Relaxed surfaces of Sr2Cu3O5 (Cmmm)

Miller indices refer to the conventional cell with roughly a = 3.9 Å, b = 19.4 Å, c = 3.5 Å. A slab's termination, or an adsorbate's site, needn't be the most stable one. Unless it was free, the lattice is the bulk crystal's, which may come from another functional.

A (100) slab with CH3 added as an adsorbate (1 C, 30 Cu, 3 H, 50 O and 20 Sr atoms, net moment 2 μB), relaxed in RPBE with the first 60 atoms held:
104
Lattice="7.1674 0 0 3.5837 19.7701 0 0 0 23.4069" pbc="T T F"
Cu 1.792 6.126 6.231
Cu 5.376 6.126 6.231
O 1.792 8.005 6.248
O 5.376 8.005 6.248
Cu 1.792 9.882 6.18
Cu 5.376 9.882 6.18
O 5.376 11.76 6.248
O 8.959 11.76 6.248
Cu 5.376 13.641 6.228
Cu 8.959 13.641 6.228
O 1.792 4.247 6.488
O 5.376 4.247 6.488
O 5.376 15.521 6.483
O 8.959 15.521 6.483
O 1.792 0.002 6.59
O 5.376 0.002 6.59
Sr 3.584 2.109 6.646
Sr 7.167 2.109 6.646
Sr 3.584 17.666 6.644
Sr 7.167 17.666 6.644
Sr 3.584 7.966 8.322
Sr 7.167 7.966 8.322
Sr 3.584 11.8 8.318
Sr 7.167 11.8 8.318
O 1.792 2.279 8.423
O 5.376 2.279 8.423
Cu 1.792 4.186 8.418
Cu 5.376 4.186 8.418
Cu 5.376 15.585 8.413
Cu 8.959 15.585 8.413
O 5.376 17.493 8.418
O 8.959 17.493 8.418
Cu 1.792 0.002 8.497
Cu 5.376 0.002 8.497
O 1.792 9.877 8.546
O 5.376 9.877 8.546
O 1.792 6.065 8.582
O 5.376 6.065 8.582
O 5.376 13.709 8.575
O 8.959 13.709 8.575
O 5.376 11.797 10.439
O 8.959 11.797 10.439
O 1.792 0 10.453
O 5.376 0 10.453
Sr 3.584 2.122 10.455
Sr 7.167 2.122 10.455
O 1.792 4.178 10.456
O 5.376 4.178 10.456
Cu 1.792 6.093 10.457
Cu 5.376 6.093 10.457
O 1.792 7.973 10.468
O 5.376 7.973 10.468
Cu 1.792 9.885 10.453
Cu 5.376 9.885 10.453
Cu 5.376 13.677 10.45
Cu 8.959 13.677 10.45
O 5.376 15.592 10.451
O 8.959 15.592 10.451
Sr 3.584 17.648 10.452
Sr 7.167 17.648 10.452
O 1.79 6.053 12.331
O 5.374 13.731 12.337
O 8.96 13.718 12.324
Cu 5.376 0.009 12.404
O 5.378 2.2 12.425
O 5.378 6.057 12.382
O 8.952 9.895 12.359
O 5.379 17.55 12.439
Cu 5.377 19.755 12.407
O 1.792 2.261 12.484
Cu 5.378 4.125 12.464
Cu 1.797 4.172 12.497
Sr 3.544 7.946 12.525
O 5.362 9.839 12.506
Sr 3.556 11.853 12.527
Cu 5.376 15.638 12.46
Cu 8.964 15.599 12.493
O 8.959 17.513 12.481
Sr 7.215 7.946 12.598
Sr 7.207 11.857 12.601
O 5.378 0.009 14.315
Sr 3.588 2.09 14.263
Sr 7.163 2.073 14.26
Sr 3.588 17.661 14.265
Sr 7.163 17.674 14.263
O 5.377 19.751 14.317
O 5.373 4.042 14.395
O 1.829 4.232 14.43
O 8.988 15.54 14.431
O 5.364 15.66 14.391
Cu 5.331 10.088 14.474
Cu 5.349 5.923 14.559
O 1.885 8.001 14.621
O 9.048 11.783 14.624
Cu 5.348 13.772 14.583
Cu 1.882 6.108 14.68
Cu 1.903 9.898 14.701
O 5.477 11.922 14.731
Cu 9.041 13.666 14.692
O 5.503 7.943 14.94
C 5.619 8.007 16.385
H 6.069 8.964 16.702
H 6.277 7.206 16.764
H 4.63 7.913 16.862

A (100) slab (30 Cu, 50 O and 20 Sr atoms), relaxed in RPBE with the first 60 atoms held:
100
Lattice="7.1674 0 0 3.5837 19.7701 0 0 0 23.4069" pbc="T T F"
Cu 1.792 6.126 6.231
Cu 5.376 6.126 6.231
O 1.792 8.005 6.248
O 5.376 8.005 6.248
Cu 1.792 9.882 6.18
Cu 5.376 9.882 6.18
O 5.376 11.76 6.248
O 8.959 11.76 6.248
Cu 5.376 13.641 6.228
Cu 8.959 13.641 6.228
O 1.792 4.247 6.488
O 5.376 4.247 6.488
O 5.376 15.521 6.483
O 8.959 15.521 6.483
O 1.792 0.002 6.59
O 5.376 0.002 6.59
Sr 3.584 2.109 6.646
Sr 7.167 2.109 6.646
Sr 3.584 17.666 6.644
Sr 7.167 17.666 6.644
Sr 3.584 7.966 8.322
Sr 7.167 7.966 8.322
Sr 3.584 11.8 8.318
Sr 7.167 11.8 8.318
O 1.792 2.279 8.423
O 5.376 2.279 8.423
Cu 1.792 4.186 8.418
Cu 5.376 4.186 8.418
Cu 5.376 15.585 8.413
Cu 8.959 15.585 8.413
O 5.376 17.493 8.418
O 8.959 17.493 8.418
Cu 1.792 0.002 8.497
Cu 5.376 0.002 8.497
O 1.792 9.877 8.546
O 5.376 9.877 8.546
O 1.792 6.065 8.582
O 5.376 6.065 8.582
O 5.376 13.709 8.575
O 8.959 13.709 8.575
O 5.376 11.797 10.439
O 8.959 11.797 10.439
O 1.792 0 10.453
O 5.376 0 10.453
Sr 3.584 2.122 10.455
Sr 7.167 2.122 10.455
O 1.792 4.178 10.456
O 5.376 4.178 10.456
Cu 1.792 6.093 10.457
Cu 5.376 6.093 10.457
O 1.792 7.973 10.468
O 5.376 7.973 10.468
Cu 1.792 9.885 10.453
Cu 5.376 9.885 10.453
Cu 5.376 13.677 10.45
Cu 8.959 13.677 10.45
O 5.376 15.592 10.451
O 8.959 15.592 10.451
Sr 3.584 17.648 10.452
Sr 7.167 17.648 10.452
O 1.793 6.062 12.332
O 5.376 6.063 12.332
O 5.378 13.704 12.325
O 8.957 13.704 12.325
Cu 5.37 0 12.41
O 5.376 9.893 12.363
O 8.96 9.893 12.36
Cu 5.382 19.767 12.41
O 1.792 2.279 12.488
O 5.377 2.278 12.489
Cu 1.791 4.186 12.493
Cu 5.378 4.185 12.494
Cu 5.374 15.583 12.489
Cu 8.962 15.582 12.489
O 5.375 17.49 12.485
O 8.961 17.489 12.484
Sr 3.585 7.972 12.588
Sr 7.168 7.971 12.593
Sr 3.585 11.802 12.588
Sr 7.168 11.802 12.591
O 5.384 -0.002 14.316
Sr 3.584 2.123 14.268
Sr 7.168 2.086 14.261
Sr 7.168 17.644 14.265
Sr 3.584 17.679 14.259
O 5.37 19.767 14.316
O 1.801 4.248 14.423
O 5.369 4.244 14.422
O 5.382 15.525 14.419
O 8.955 15.522 14.419
Cu 1.805 6.128 14.68
Cu 5.367 6.124 14.678
O 1.798 8.008 14.657
O 5.375 8.007 14.653
Cu 1.799 9.886 14.733
Cu 5.373 9.885 14.728
O 5.375 11.762 14.657
O 8.963 11.764 14.66
Cu 5.38 13.645 14.677
Cu 8.957 13.643 14.678
